RbFeH3 (Pm-3m)

RbFeH3 was built from RbVH3 (Pm-3m; itself a randomly generated crystal) by replacing V by Fe.

The geometry is from PBEsol (VASP, 520 eV cutoff) under symmetry constraints. Values from the machine-learned potential MACE-MPA-0 follow a separate relaxation.

Computing times, on virtual CPUs of a shared server
Method | k-points | One run
PBEsol (VASP) | 7×7×7 | 1.7 min on 1 CPU
r2SCAN+rVV10 (VASP) | 7×7×7 | 11 min on 2 CPUs
MACE-MPA-0 | n/a | under 1 s on 1 CPU
One run is the wall time to compute the 10-atom cell from scratch, at fixed geometry with those k-points, plus any analysis of its bands, orbitals and charges, which differs between methods.

A machine-learned potential finds that this structure, once disturbed, distorts and gains at least 126 meV per atom. The density of states is a broadened average over interpolated bands, and can be 20% or more from the value at the Fermi level itself. Bulk RbFeH3 was computed with one antiparallel order, which can lower its symmetry. At its relaxed geometry under PBEsol, the parallel order ends about 20 meV per magnetic atom lower, so the moment, gap and stability given are not the ground state's.

data_RbFeH3
_symmetry_space_group_name_H-M 'Pm-3m'
_symmetry_Int_Tables_number 221
_cell_length_a 3.871
_cell_length_b 3.871
_cell_length_c 3.871
_cell_angle_alpha 90
_cell_angle_beta 90
_cell_angle_gamma 90
loop_
_atom_site_label
_atom_site_fract_x
_atom_site_fract_y
_atom_site_fract_z
H1 0 0.5 0.5
Fe1 0.5 0.5 0.5
Rb1 0 0 0

Formation energy (eV/atom): PBEsol gives 0.236, MACE-MPA-0 gives 0.203
Volume per atom (Å³): PBEsol gives 11.60, MACE-MPA-0 gives 11.97
Bulk modulus (GPa): MACE-MPA-0 gives 47
Density of states within 0.4 eV of E_F (states/eV per atom): PBEsol gives 0.79

It has no band gap in PBEsol, and the states at the Fermi level are mainly Fe d.

At 0 K, MACE-MPA-0 finds no imaginary vibration in a supercell of 80 atoms. In PBEsol it is unstable against its elements.